Relaxed structures from a DFT study of Sn on Si's site at the extrinsic stacking fault on (111) in SiC (F-43m)

They can include metastable forms and reference structures, such as a clean host or a free molecule. Learned potentials proposed many of the starting structures, and made any amorphous part.

A guest at one site (C120Si119Sn), relaxed in r2SCAN:
240
Lattice="9.2414 -5.3355 0 0 10.671 0 0 0 25.1666" pbc="T T T"
C 4.622 -2.668 1.878
C 7.702 -2.668 1.878
C 0.001 0 1.878
C 3.081 0 1.878
C 6.161 0 1.877
C 1.54 2.668 1.878
C 4.621 2.668 1.878
C 7.702 2.668 1.878
C 0.001 5.336 1.878
C 3.081 5.336 1.877
C 6.162 5.335 1.878
C 1.541 8.004 1.878
Si 6.162 -3.557 2.504
Si 1.541 -0.889 2.504
Si 4.621 -0.889 2.503
Si 7.702 -0.889 2.503
Si 0.001 1.778 2.504
Si 3.08 1.778 2.504
Si 6.162 1.779 2.503
Si 1.541 4.446 2.503
Si 4.622 4.446 2.503
Si 7.702 4.446 2.504
Si 0.001 7.115 2.504
Si 3.081 7.114 2.503
C 6.162 -3.557 4.39
C 1.541 -0.889 4.391
C 4.621 -0.889 4.388
C 7.701 -0.89 4.388
C 0.001 1.778 4.391
C 3.08 1.778 4.39
C 6.162 1.779 4.388
C 1.541 4.446 4.388
C 4.622 4.447 4.388
C 7.702 4.447 4.391
C 0.001 7.115 4.39
C 3.08 7.114 4.388
Si 7.703 -4.447 5.018
Si 3.081 -1.779 5.014
Si 6.16 -1.778 5.013
Si 1.54 0.889 5.018
Si 4.622 0.89 5.013
Si 7.702 0.888 5.013
Si 0.001 3.557 5.014
Si 3.082 3.558 5.013
Si 6.161 3.557 5.014
Si 1.541 6.223 5.013
Si 4.62 6.226 5.013
Si 0.001 8.894 5.018
C 7.702 -4.446 6.906
C 3.081 -1.778 6.9
C 6.158 -1.777 6.897
C 1.54 0.889 6.906
C 4.624 0.892 6.897
C 7.702 0.886 6.897
C 0 3.557 6.9
C 3.084 3.559 6.897
C 6.161 3.557 6.9
C 1.54 6.221 6.897
C 4.618 6.227 6.897
C 0 8.893 6.906
Si 4.62 -2.667 7.528
Si 7.697 -2.664 7.522
Si 0 0 7.54
Si 3.087 0.002 7.522
Si 6.161 0 7.525
Si 1.546 2.672 7.522
Si 4.622 2.669 7.528
Si 7.701 2.662 7.522
Si 0 5.334 7.528
Si 3.081 5.336 7.525
Si 6.156 5.338 7.522
Si 1.542 7.997 7.522
C 4.621 -2.668 9.417
C 7.692 -2.658 9.402
C 0 0 9.443
C 3.094 0.004 9.402
C 6.161 0 9.411
C 1.55 2.677 9.402
C 4.621 2.668 9.417
C 7.698 2.655 9.402
C 0 5.336 9.417
C 3.081 5.336 9.411
C 6.148 5.339 9.402
C 1.544 7.99 9.402
Si 6.162 -3.557 10.045
Si 1.573 -0.908 10.022
Si 4.628 -0.89 10.049
Si 7.699 -0.882 10.049
Si 0 1.816 10.022
Si 3.08 1.778 10.045
Si 6.157 1.773 10.049
Si 4.614 4.445 10.049
Si 7.669 4.428 10.022
Si 1.543 4.453 10.049
Si 0 7.115 10.045
Si 3.085 7.108 10.049
C 6.169 -3.561 11.943
C 1.704 -0.984 11.881
C 4.651 -0.897 11.945
C 7.694 -0.859 11.945
C 3.073 1.774 11.943
C 6.139 1.756 11.945
C 0 1.968 11.881
C 4.591 4.438 11.945
C 7.538 4.352 11.881
C 1.549 4.477 11.945
C 0 7.123 11.943
C 3.103 7.092 11.945
Si 4.629 -2.672 12.571
Si 7.688 -2.625 12.568
Sn 0 0 12.581
Si 3.125 -0.01 12.568
Si 6.161 0 12.575
Si 7.671 2.635 12.568
Si 1.554 2.711 12.568
Si 4.613 2.663 12.571
Si 0 5.344 12.571
Si 3.081 5.336 12.575
Si 6.117 5.325 12.568
Si 1.571 7.97 12.568
C 4.622 -2.668 14.462
C 7.702 -2.669 14.463
C 3.08 0 14.463
C 6.161 0 14.464
C 1.54 2.667 14.463
C 4.62 2.667 14.462
C 7.702 2.669 14.463
C 0 5.337 14.462
C 3.081 5.336 14.464
C 6.162 5.335 14.463
C 1.54 8.004 14.463
C 0 0 14.669
Si 7.684 -4.436 15.143
Si 3.082 -1.779 15.099
Si 6.161 -1.778 15.099
Si 1.558 0.899 15.143
Si 4.622 0.889 15.099
Si 7.701 0.889 15.099
Si 0 3.558 15.099
Si 3.081 3.558 15.099
Si 6.161 3.557 15.099
Si 1.541 6.224 15.099
Si 4.62 6.224 15.099
Si 0 8.873 15.143
C 7.687 -4.438 17.024
C 3.079 -1.778 16.995
C 6.16 -1.777 16.993
C 1.556 0.898 17.024
C 4.623 0.89 16.993
C 7.701 0.888 16.993
C 0 3.555 16.995
C 3.082 3.558 16.993
C 6.163 3.558 16.995
C 1.541 6.223 16.993
C 4.62 6.225 16.993
C 0.001 8.875 17.024
Si 4.621 -2.667 17.619
Si 7.698 -2.662 17.63
Si 0.001 0 17.625
Si 3.088 0 17.63
Si 6.161 0 17.618
Si 1.544 2.673 17.63
Si 4.622 2.668 17.619
Si 7.698 2.662 17.63
Si 0 5.335 17.619
Si 3.081 5.335 17.618
Si 6.155 5.336 17.63
Si 1.544 7.997 17.63
C 4.622 -2.668 19.506
C 7.702 -2.664 19.513
C 0.001 0 19.511
C 3.085 -0.002 19.513
C 6.161 0 19.506
C 1.541 2.672 19.513
C 4.62 2.667 19.506
C 7.698 2.666 19.513
C 0.001 5.337 19.506
C 3.081 5.335 19.506
C 6.158 5.334 19.513
C 1.544 8.001 19.513
Si 6.161 -3.557 20.136
Si 1.542 -0.89 20.136
Si 4.623 -0.891 20.136
Si 7.702 -0.887 20.136
Si 0.001 1.78 20.136
Si 3.081 1.779 20.136
Si 6.159 1.777 20.136
Si 1.541 4.449 20.136
Si 4.619 4.445 20.136
Si 7.701 4.446 20.136
Si 0.001 7.114 20.136
Si 3.083 7.113 20.136
C 6.162 -3.557 22.021
C 1.541 -0.889 22.022
C 4.623 -0.89 22.022
C 7.702 -0.888 22.022
C 0.001 1.779 22.022
C 3.081 1.778 22.021
C 6.16 1.778 22.022
C 1.541 4.448 22.022
C 4.62 4.445 22.022
C 7.701 4.446 22.022
C 0.001 7.114 22.021
C 3.082 7.113 22.022
Si 7.702 -4.446 22.647
Si 3.082 -1.779 22.647
Si 6.162 -1.779 22.648
Si 1.541 0.889 22.647
Si 4.621 0.889 22.648
Si 7.701 0.89 22.648
Si 0.001 3.558 22.647
Si 3.08 3.557 22.648
Si 6.161 3.557 22.647
Si 1.541 6.225 22.648
Si 4.622 6.224 22.648
Si 0.001 8.893 22.647
C 7.702 -4.446 24.533
C 3.081 -1.779 24.533
C 6.162 -1.779 24.533
C 1.541 0.889 24.533
C 4.621 0.889 24.533
C 7.702 0.89 24.533
C 0.001 3.557 24.533
C 3.081 3.557 24.533
C 6.161 3.557 24.533
C 1.541 6.225 24.533
C 4.622 6.224 24.533
C 0.001 8.893 24.533
Si 4.622 -2.668 25.159
Si 7.702 -2.668 25.159
Si 0.001 0 25.159
Si 3.081 0 25.159
Si 6.162 0 25.158
Si 1.541 2.668 25.159
Si 4.621 2.668 25.159
Si 7.702 2.668 25.159
Si 0.001 5.336 25.159
Si 3.081 5.336 25.158
Si 6.162 5.335 25.159
Si 1.541 8.004 25.159

A guest at one site (C120Si119Sn), relaxed in r2SCAN:
240
Lattice="9.2414 -5.3355 0 0 10.671 0 0 0 25.1666" pbc="T T T"
C 4.622 -2.668 1.881
C 7.703 -2.668 1.882
C 0 0 1.882
C 3.081 0 1.882
C 6.162 0 1.881
C 1.541 2.668 1.882
C 4.621 2.667 1.882
C 7.701 2.668 1.881
C 0.001 5.336 1.881
C 3.081 5.336 1.881
C 6.161 5.335 1.881
C 1.541 8.004 1.882
Si 6.162 -3.557 2.507
Si 1.541 -0.889 2.508
Si 4.622 -0.889 2.507
Si 7.702 -0.889 2.507
Si 0.001 1.778 2.508
Si 3.081 1.778 2.508
Si 6.161 1.778 2.507
Si 1.541 4.447 2.507
Si 4.621 4.446 2.507
Si 7.701 4.446 2.507
Si 0.001 7.115 2.507
Si 3.081 7.115 2.507
C 6.162 -3.557 4.392
C 1.541 -0.889 4.394
C 4.622 -0.889 4.393
C 7.702 -0.89 4.392
C 0.001 1.778 4.394
C 3.081 1.778 4.394
C 6.161 1.778 4.392
C 1.541 4.447 4.393
C 4.621 4.446 4.392
C 7.701 4.446 4.393
C 0.001 7.115 4.392
C 3.081 7.115 4.392
Si 7.702 -4.446 5.019
Si 3.081 -1.778 5.019
Si 6.162 -1.779 5.018
Si 1.541 0.889 5.021
Si 4.621 0.889 5.019
Si 7.702 0.889 5.016
Si 0.001 3.557 5.019
Si 3.081 3.557 5.019
Si 6.161 3.557 5.018
Si 1.541 6.226 5.018
Si 4.621 6.225 5.016
Si 0 8.893 5.019
C 7.701 -4.447 6.906
C 3.081 -1.779 6.906
C 6.162 -1.779 6.904
C 1.541 0.889 6.907
C 4.621 0.889 6.906
C 7.702 0.889 6.9
C 0.001 3.557 6.906
C 3.081 3.557 6.906
C 6.161 3.557 6.904
C 1.541 6.226 6.904
C 4.621 6.225 6.9
C 0 8.892 6.906
Si 7.702 -2.668 7.531
Si 0 0 7.532
Si 3.081 0 7.532
Si 6.164 0 7.528
Si 1.541 2.668 7.532
Si 4.621 2.668 7.531
Si 7.701 2.666 7.528
Si -0.001 5.337 7.528
Si 3.082 5.337 7.528
Si 6.159 5.336 7.528
Si 1.541 8.004 7.531
Si 4.622 8.001 7.528
C 7.702 -2.668 9.418
C 3.083 -0.001 9.419
C 6.166 0 9.412
C 9.24 0.004 9.412
C 1.541 2.67 9.419
C 4.62 2.667 9.418
C 7.699 2.664 9.412
C 3.083 5.34 9.412
C 6.157 5.335 9.412
C 9.239 5.334 9.419
C 1.541 8.004 9.418
C 4.623 7.999 9.412
Si 1.541 -0.89 10.049
Si 4.631 -0.895 10.037
Si 7.705 -0.889 10.048
Si 0 1.779 10.049
Si 3.081 1.779 10.049
Si 6.16 1.776 10.048
Si 9.24 1.781 10.048
Si 4.618 4.446 10.048
Si 7.691 4.44 10.037
Si 1.541 4.458 10.037
Si 3.082 7.117 10.048
Si 6.163 7.111 10.048
C 1.541 -0.887 11.945
C 4.643 -0.902 11.917
C 7.709 -0.891 11.942
C 0.002 1.777 11.945
C 3.079 1.777 11.945
C 6.156 1.773 11.942
C 9.239 1.786 11.942
C 4.613 4.445 11.942
C 7.679 4.434 11.917
C 1.541 4.472 11.917
C 3.083 7.121 11.942
C 6.166 7.108 11.942
Si 3.111 -0.018 12.537
Si 1.541 2.703 12.537
Si 9.211 5.318 12.537
Si 4.63 -2.672 12.566
Si 7.705 -2.67 12.571
Si 6.17 -0.006 12.566
Si 4.617 2.666 12.571
Si 7.692 2.663 12.566
Si 0.001 5.346 12.566
Si 3.08 5.346 12.566
Si 6.153 5.33 12.566
Si 1.54 8.007 12.571
C 3.243 -0.094 14.391
C 1.541 2.855 14.391
C 9.079 5.242 14.391
C 7.711 -2.673 14.461
C 6.192 -0.011 14.456
C 9.236 0.032 14.456
C 7.676 2.647 14.456
C 4.611 2.662 14.461
C 6.131 5.324 14.456
C 3.086 5.368 14.456
C 1.541 8.014 14.461
C 4.646 7.982 14.456
Si 6.172 -1.785 15.092
Si 9.233 -1.733 15.087
Sn 1.541 0.889 15.098
Si 4.665 0.874 15.087
Si 7.701 0.889 15.092
Si 9.207 3.527 15.087
Si 3.089 3.602 15.087
Si 6.151 3.551 15.092
Si 1.541 6.237 15.092
Si 4.621 6.225 15.092
Si 7.658 6.209 15.087
Si 3.116 8.862 15.087
C 3.084 -1.775 16.987
C 6.164 -1.78 16.988
C 4.62 0.885 16.987
C 7.702 0.889 16.989
C 0.005 3.558 16.987
C 3.076 3.558 16.987
C 6.159 3.555 16.988
C 9.239 3.56 16.987
C 1.541 6.228 16.988
C 4.621 6.225 16.989
C 7.703 6.22 16.987
C 1.541 0.889 17.191
Si 4.624 -2.668 17.617
Si 7.705 -2.67 17.613
Si 6.163 -0.003 17.617
Si 4.618 2.666 17.613
Si 7.699 2.667 17.617
Si 0.002 5.338 17.617
Si 3.08 5.338 17.617
Si 6.159 5.333 17.617
Si 1.541 8.007 17.613
Si 3.098 -0.01 17.664
Si 1.541 2.687 17.664
Si 9.225 5.326 17.664
C 4.624 -2.668 19.506
C 7.704 -2.669 19.503
C 3.096 -0.008 19.539
C 6.163 -0.002 19.506
C 1.541 2.685 19.539
C 4.619 2.666 19.503
C 7.699 2.667 19.506
C 0.002 5.338 19.506
C 3.08 5.338 19.506
C 6.16 5.333 19.506
C 9.227 5.327 19.539
C 1.541 8.006 19.503
Si 6.163 -3.559 20.132
Si 9.24 -3.556 20.145
Si 4.63 -0.895 20.149
Si 7.704 -0.89 20.132
Si 3.083 1.78 20.146
Si 6.16 1.777 20.132
Si 4.619 4.446 20.132
Si 7.692 4.441 20.149
Si 1.541 4.457 20.149
Si 0 7.116 20.132
Si 3.082 7.116 20.132
Si 1.541 9.779 20.145
C 6.163 -3.558 22.02
C 1.541 -0.891 22.029
C 4.627 -0.893 22.031
C 7.703 -0.89 22.02
C -0.001 1.779 22.029
C 3.082 1.779 22.029
C 6.16 1.778 22.02
C 4.62 4.446 22.02
C 7.696 4.443 22.031
C 1.541 4.453 22.031
C 0 7.116 22.02
C 3.081 7.116 22.02
Si 7.702 0.889 22.647
Si 4.621 6.225 22.647
Si 3.083 -1.779 22.652
Si 6.165 -1.781 22.652
Si 1.541 0.889 22.653
Si 4.623 0.888 22.652
Si 0.001 3.559 22.652
Si 3.08 3.559 22.652
Si 6.158 3.555 22.652
Si 9.24 3.557 22.652
Si 1.541 6.229 22.652
Si 7.7 6.223 22.652
C 7.701 -4.447 24.537
C 3.082 -1.779 24.537
C 6.164 -1.78 24.537
C 1.541 0.889 24.538
C 4.622 0.889 24.537
C 7.702 0.889 24.534
C 0.001 3.558 24.537
C 3.081 3.558 24.537
C 6.159 3.556 24.537
C 1.541 6.228 24.537
C 4.621 6.225 24.534
C 0 8.892 24.537
Si 4.622 -2.668 25.162
Si 7.703 -2.668 25.164
Si 0 0 25.163
Si 3.081 0 25.163
Si 6.162 -0.001 25.162
Si 1.541 2.668 25.163
Si 4.62 2.667 25.164
Si 7.701 2.667 25.162
Si 0.001 5.337 25.162
Si 3.081 5.337 25.162
Si 6.161 5.335 25.162
Si 1.541 8.005 25.164

A guest at one site (C120Si119Sn), relaxed in r2SCAN:
240
Lattice="9.2414 -5.3355 0 0 10.671 0 0 0 25.1666" pbc="T T T"
C 7.701 -2.668 1.875
C 0.002 0 1.872
C 3.08 -0.001 1.874
C 6.159 0 1.872
C 1.54 2.667 1.874
C 4.62 2.667 1.874
C 7.702 2.667 1.875
C -0.001 5.335 1.875
C 3.08 5.333 1.872
C 6.161 5.335 1.875
C 1.54 8.002 1.875
C 4.621 8.002 1.875
Si 6.161 -3.558 2.503
Si 1.54 -0.89 2.5
Si 4.62 -0.89 2.5
Si 7.698 -0.888 2.498
Si 0 1.778 2.5
Si 3.08 1.778 2.501
Si 6.161 1.778 2.5
Si 1.54 4.445 2.5
Si 4.621 4.445 2.5
Si 7.704 4.447 2.498
Si 0 7.113 2.503
Si 3.08 7.109 2.498
C 6.161 -3.558 4.39
C 1.542 -0.89 4.386
C 4.619 -0.89 4.386
C 7.694 -0.886 4.381
C 0.001 1.779 4.386
C 3.081 1.778 4.388
C 6.16 1.779 4.386
C 1.539 4.444 4.386
C 4.622 4.444 4.386
C 7.709 4.45 4.381
C 0 7.113 4.39
C 3.081 7.105 4.381
Si 7.704 -4.445 5.015
Si 6.158 -1.778 5.015
Si 9.232 -1.774 5.002
Si 1.541 0.889 5.014
Si 4.62 0.889 5.014
Si 7.698 0.891 5.015
Si 3.081 3.556 5.014
Si 6.171 3.562 5.002
Si 1.54 6.221 5.015
Si 4.621 6.221 5.015
Si 0.003 8.893 5.015
Si 3.081 8.88 5.002
C 7.707 -4.442 6.903
C 6.154 -1.777 6.903
C 9.22 -1.767 6.878
C 1.542 0.89 6.905
C 4.619 0.89 6.905
C 7.696 0.894 6.903
C 3.081 3.554 6.905
C 6.182 3.569 6.878
C 1.539 6.217 6.903
C 4.623 6.217 6.903
C 0.007 8.894 6.903
C 3.081 8.867 6.878
Si 7.693 -2.663 7.529
Si 0.004 0.002 7.534
Si 3.081 -0.036 7.5
Si 6.157 0.002 7.534
Si 9.233 0.004 7.529
Si 1.51 2.685 7.5
Si 4.651 2.685 7.5
Si 7.709 2.673 7.529
Si 3.081 5.331 7.534
Si 6.17 5.339 7.529
Si 1.541 7.993 7.529
Si 4.62 7.993 7.529
C 7.671 -2.657 9.419
C 3.081 -0.189 9.354
C 0.01 0.005 9.425
C 6.151 0.005 9.425
C 9.217 0.02 9.419
C 7.732 2.679 9.419
C 1.377 2.761 9.354
C 4.784 2.761 9.354
C 3.081 5.324 9.425
C 6.186 5.356 9.419
C 1.535 7.971 9.419
C 4.626 7.971 9.419
Si 9.198 -3.542 10.05
Si 4.63 -0.936 10.05
Si 6.205 1.793 10.05
Si 1.505 4.476 10.05
Si 4.656 4.476 10.05
Si 1.532 9.736 10.05
Si 6.161 -3.558 10.054
Si 7.691 -0.884 10.055
Sn 3.081 1.778 10.059
Si 7.712 4.452 10.055
Si 0 7.113 10.054
Si 3.081 7.101 10.055
C 6.161 -3.558 11.952
C 1.545 -0.891 11.95
C 4.617 -0.891 11.95
C 7.699 -0.888 11.951
C 0.001 1.782 11.95
C 6.16 1.782 11.95
C 1.537 4.443 11.95
C 4.624 4.443 11.95
C 7.704 4.447 11.951
C 0 7.113 11.952
C 3.081 7.11 11.951
C 3.081 1.778 12.153
Si 7.699 -2.666 12.58
Si 0.003 0.001 12.576
Si 3.081 -0.02 12.626
Si 6.158 0.001 12.576
Si 9.238 0 12.58
Si 1.523 2.677 12.626
Si 4.638 2.677 12.626
Si 7.703 2.67 12.58
Si 3.081 5.332 12.576
Si 6.164 5.335 12.58
Si 1.542 8 12.58
Si 4.62 8 12.58
C 7.7 -2.666 14.468
C 0.002 0.001 14.466
C 3.081 -0.017 14.5
C 6.159 0.001 14.466
C 9.239 0 14.468
C 1.526 2.676 14.5
C 4.635 2.676 14.5
C 7.703 2.669 14.468
C 3.081 5.333 14.466
C 6.164 5.335 14.468
C 1.541 8 14.468
C 4.62 8 14.468
Si 7.702 -4.445 15.099
Si 6.159 -1.779 15.099
Si 9.232 -1.774 15.115
Si 1.538 0.887 15.112
Si 4.623 0.887 15.112
Si 7.7 0.891 15.099
Si 3.081 3.559 15.112
Si 6.17 3.562 15.115
Si 1.539 6.222 15.099
Si 4.622 6.222 15.099
Si 0.002 8.892 15.099
Si 3.081 8.881 15.115
C 7.702 -4.445 16.993
C 6.159 -1.779 16.993
C 9.236 -1.776 17.003
C 1.539 0.888 17
C 4.622 0.888 17
C 7.7 0.89 16.993
C 3.081 3.557 17
C 6.166 3.56 17.003
C 1.54 6.223 16.993
C 4.621 6.223 16.993
C 0.002 8.892 16.993
C 3.081 8.886 17.003
Si 7.699 -2.668 17.621
Si 3.081 -0.003 17.622
Si 6.162 -0.001 17.62
Si 9.24 0.001 17.621
Si 1.538 2.668 17.622
Si 4.623 2.668 17.622
Si 7.704 2.668 17.621
Si 3.081 5.336 17.62
Si 6.163 5.337 17.621
Si 1.54 8 17.621
Si 4.621 8 17.621
Si -0.001 10.67 17.62
C 4.622 -2.669 19.506
C 7.7 -2.669 19.506
C 3.08 -0.001 19.507
C 6.162 -0.001 19.506
C 1.54 2.667 19.507
C 4.621 2.667 19.507
C 7.702 2.667 19.506
C 0 5.336 19.506
C 3.08 5.336 19.506
C 6.161 5.336 19.506
C 1.539 8.002 19.506
C -0.001 10.67 19.506
Si 6.161 -3.558 20.134
Si 4.621 -0.89 20.132
Si 7.701 -0.89 20.133
Si -0.001 1.778 20.132
Si 3.08 1.778 20.132
Si 6.161 1.778 20.132
Si 1.54 4.446 20.132
Si 4.621 4.446 20.132
Si 7.701 4.445 20.133
Si 0 7.113 20.134
Si 3.08 7.114 20.133
Si 1.54 9.781 20.132
C 6.161 -3.558 22.019
C 1.54 -0.89 22.018
C 4.621 -0.89 22.018
C 7.701 -0.89 22.018
C 0 1.778 22.018
C 3.08 1.778 22.017
C 6.161 1.778 22.018
C 1.54 4.446 22.018
C 4.621 4.446 22.018
C 7.701 4.445 22.018
C 0 7.113 22.019
C 3.08 7.113 22.018
Si 7.701 -4.447 22.644
Si 3.08 -1.779 22.644
Si 6.161 -1.779 22.644
Si 1.54 0.889 22.643
Si 4.62 0.889 22.643
Si 7.701 0.889 22.644
Si 0 3.556 22.644
Si 3.08 3.556 22.643
Si 6.161 3.556 22.644
Si 1.54 6.224 22.644
Si 4.621 6.224 22.644
Si 0 8.892 22.644
C 7.701 -4.447 24.53
C 3.08 -1.779 24.53
C 6.161 -1.779 24.53
C 1.541 0.889 24.529
C 4.62 0.889 24.529
C 7.701 0.889 24.53
C 0 3.556 24.53
C 3.08 3.556 24.529
C 6.161 3.556 24.53
C 1.54 6.224 24.53
C 4.621 6.224 24.53
C 0 8.892 24.53
Si 4.621 -2.669 25.156
Si 7.701 -2.669 25.156
Si 0.001 0 25.154
Si 3.08 -0.001 25.155
Si 6.16 0 25.154
Si 1.54 2.667 25.155
Si 4.62 2.667 25.155
Si 7.701 2.667 25.156
Si 0 5.335 25.156
Si 3.08 5.334 25.154
Si 6.161 5.335 25.156
Si 1.54 8.002 25.156

A guest at one site (C120Si119Sn), relaxed in r2SCAN:
240
Lattice="9.2414 -5.3355 0 0 10.671 0 0 0 25.1666" pbc="T T T"
Si 4.624 -2.67 0.001
Si 7.702 -2.666 0.001
Si 0 0 0.001
Si 3.082 -0.002 0.001
Si 1.54 2.669 0.001
Si 4.617 2.665 0.001
Si 7.699 2.667 0.001
Si 0 5.34 0.001
Si 6.159 5.334 0.001
Si 1.542 8.003 0.001
C 4.623 -2.669 1.886
C 7.701 -2.667 1.886
C 0 0 1.886
C 3.081 -0.001 1.886
C 6.161 0 1.883
C 1.54 2.668 1.886
C 4.618 2.666 1.886
C 7.7 2.667 1.886
C 0 5.338 1.886
C 3.08 5.335 1.883
C 6.16 5.335 1.886
C 1.541 8.003 1.886
Si 6.162 -3.558 2.512
Si 1.54 -0.89 2.512
Si 4.621 -0.89 2.511
Si 7.701 -0.889 2.511
Si 0 1.778 2.512
Si 3.079 1.778 2.512
Si 6.16 1.778 2.511
Si 1.54 4.447 2.511
Si 4.62 4.445 2.511
Si 7.701 4.446 2.512
Si 0 7.115 2.512
Si 3.081 7.113 2.511
C 6.161 -3.558 4.397
C 1.54 -0.89 4.397
C 4.621 -0.89 4.396
C 7.701 -0.889 4.396
C 0 1.778 4.397
C 3.08 1.778 4.398
C 6.16 1.778 4.396
C 1.54 4.446 4.396
C 4.62 4.445 4.396
C 7.701 4.446 4.397
C 0 7.114 4.398
C 3.081 7.113 4.396
Si 7.701 -4.447 5.023
Si 3.081 -1.779 5.022
Si 6.161 -1.779 5.022
Si 1.54 0.889 5.023
Si 4.62 0.888 5.022
Si 7.701 0.889 5.022
Si 0 3.557 5.022
Si 3.08 3.556 5.022
Si 6.16 3.556 5.022
Si 1.54 6.225 5.022
Si 4.621 6.224 5.022
Si 0 8.892 5.023
C 7.701 -4.447 6.909
C 3.08 -1.779 6.908
C 6.161 -1.779 6.908
C 1.54 0.889 6.909
C 4.62 0.888 6.908
C 7.701 0.889 6.908
C 0 3.557 6.908
C 3.08 3.556 6.908
C 6.161 3.556 6.908
C 1.54 6.225 6.908
C 4.621 6.224 6.908
C 0 8.892 6.909
Si 4.621 -2.668 7.532
Si 7.701 -2.668 7.534
Si 0 0 7.535
Si 3.08 -0.001 7.534
Si 6.161 0 7.532
Si 1.54 2.667 7.534
Si 4.62 2.667 7.532
Si 7.701 2.668 7.534
Si 0 5.336 7.532
Si 3.08 5.335 7.532
Si 6.161 5.335 7.534
Si 1.54 8.003 7.534
C 4.621 -2.669 9.416
C 7.702 -2.668 9.42
C 0 0 9.421
C 3.08 -0.001 9.42
C 6.161 0 9.416
C 1.539 2.668 9.42
C 4.62 2.667 9.416
C 7.701 2.668 9.42
C 0 5.336 9.416
C 3.08 5.335 9.416
C 6.161 5.335 9.42
C 1.54 8.003 9.42
Si 6.161 -3.557 10.049
Si 4.622 -0.891 10.047
Si 7.701 -0.888 10.047
Si 3.08 1.778 10.049
Si 6.159 1.778 10.047
Si 1.54 4.448 10.047
Si 4.619 4.445 10.047
Si 0 7.113 10.049
Si 3.082 7.113 10.047
Si 1.539 -0.889 10.052
Si 0 1.777 10.052
Si 7.702 4.446 10.052
C 6.161 -3.557 11.94
C 1.54 -0.889 11.945
C 4.624 -0.892 11.937
C 7.702 -0.885 11.937
C 0 1.778 11.945
C 3.08 1.778 11.94
C 6.157 1.777 11.937
C 4.617 4.443 11.936
C 7.701 4.446 11.945
C 1.539 4.45 11.937
C 0 7.114 11.94
C 3.084 7.112 11.936
Si 4.622 -2.669 12.566
Si 7.7 -2.662 12.56
Si 0 0 12.578
Si 3.086 -0.003 12.56
Si 6.161 0 12.563
Si 1.541 2.674 12.56
Si 4.619 2.667 12.566
Si 7.696 2.664 12.56
Si 0 5.337 12.566
Si 3.08 5.335 12.563
Si 6.155 5.333 12.56
Si 1.545 7.999 12.56
C 7.697 -2.655 14.439
C 3.093 -0.003 14.439
C 6.161 0 14.448
C 1.544 2.681 14.439
C 7.692 2.658 14.439
C 3.08 5.335 14.448
C 6.148 5.332 14.439
C 1.55 7.994 14.439
C 4.62 -2.668 14.454
C 0 0 14.48
C 4.621 2.668 14.454
C 0 5.335 14.454
Si 7.669 -4.428 15.06
Si 3.079 -1.778 15.082
Si 6.156 -1.773 15.086
Si 1.572 0.908 15.06
Si 4.628 0.89 15.086
Si 7.698 0.882 15.086
Si 0 3.556 15.083
Si 3.085 3.563 15.086
Si 6.162 3.558 15.082
Si 1.543 6.218 15.086
Si 4.613 6.226 15.086
Si 0 8.855 15.06
C 7.537 -4.352 16.919
C 1.703 0.984 16.919
C 0 8.704 16.919
C 3.073 -1.774 16.98
C 6.139 -1.756 16.982
C 4.651 0.897 16.982
C 7.693 0.859 16.982
C 0 3.548 16.98
C 3.102 3.579 16.982
C 6.168 3.562 16.98
C 1.548 6.195 16.982
C 4.59 6.233 16.982
Si 4.613 -2.663 17.608
Si 7.67 -2.634 17.605
Sn 0 0 17.621
Si 3.124 0.01 17.605
Si 6.161 0 17.613
Si 7.688 2.625 17.605
Si 1.571 2.701 17.605
Si 4.628 2.672 17.608
Si 0 5.327 17.609
Si 3.08 5.336 17.613
Si 6.117 5.346 17.605
Si 1.554 7.96 17.605
C 4.62 -2.667 19.5
C 7.702 -2.668 19.501
C 3.08 0 19.501
C 6.161 0 19.504
C 1.539 2.667 19.501
C 4.621 2.668 19.5
C 7.701 2.669 19.501
C 0 5.335 19.5
C 3.08 5.336 19.504
C 6.161 5.335 19.501
C 1.54 8.004 19.501
C 0 0 19.711
Si 6.16 -3.557 20.13
Si 4.621 -0.89 20.133
Si 7.701 -0.888 20.133
Si 3.081 1.779 20.13
Si 6.16 1.778 20.133
Si 1.54 4.447 20.133
Si 4.62 4.445 20.133
Si 0 7.114 20.13
Si 3.081 7.114 20.133
Si 1.557 -0.899 20.178
Si 0 1.798 20.178
Si 7.684 4.437 20.178
C 6.162 -3.558 22.02
C 4.622 -0.891 22.022
C 7.702 -0.887 22.022
C 3.079 1.778 22.02
C 6.158 1.778 22.022
C 1.539 4.448 22.022
C 4.619 4.444 22.022
C 0 7.115 22.02
C 3.083 7.114 22.022
C 1.555 -0.898 22.054
C 0 1.796 22.054
C 7.686 4.437 22.054
Si 6.163 -1.779 22.649
Si 4.619 0.887 22.649
Si 7.7 0.891 22.649
Si 3.078 3.557 22.649
Si 1.541 6.227 22.649
Si 4.622 6.223 22.648
Si 7.699 -4.445 22.66
Si 3.09 -1.784 22.665
Si 1.542 0.891 22.66
Si 0 3.568 22.665
Si 6.152 3.552 22.665
Si 0 8.89 22.66
C 7.7 -4.446 24.544
C 3.086 -1.782 24.547
C 6.162 -1.779 24.536
C 1.541 0.89 24.544
C 4.62 0.888 24.536
C 7.701 0.89 24.536
C 0 3.564 24.547
C 3.079 3.556 24.536
C 6.155 3.553 24.547
C 1.54 6.226 24.536
C 4.622 6.224 24.536
C 0 8.891 24.544
Si 6.161 0 25.163
Si 3.08 5.335 25.163
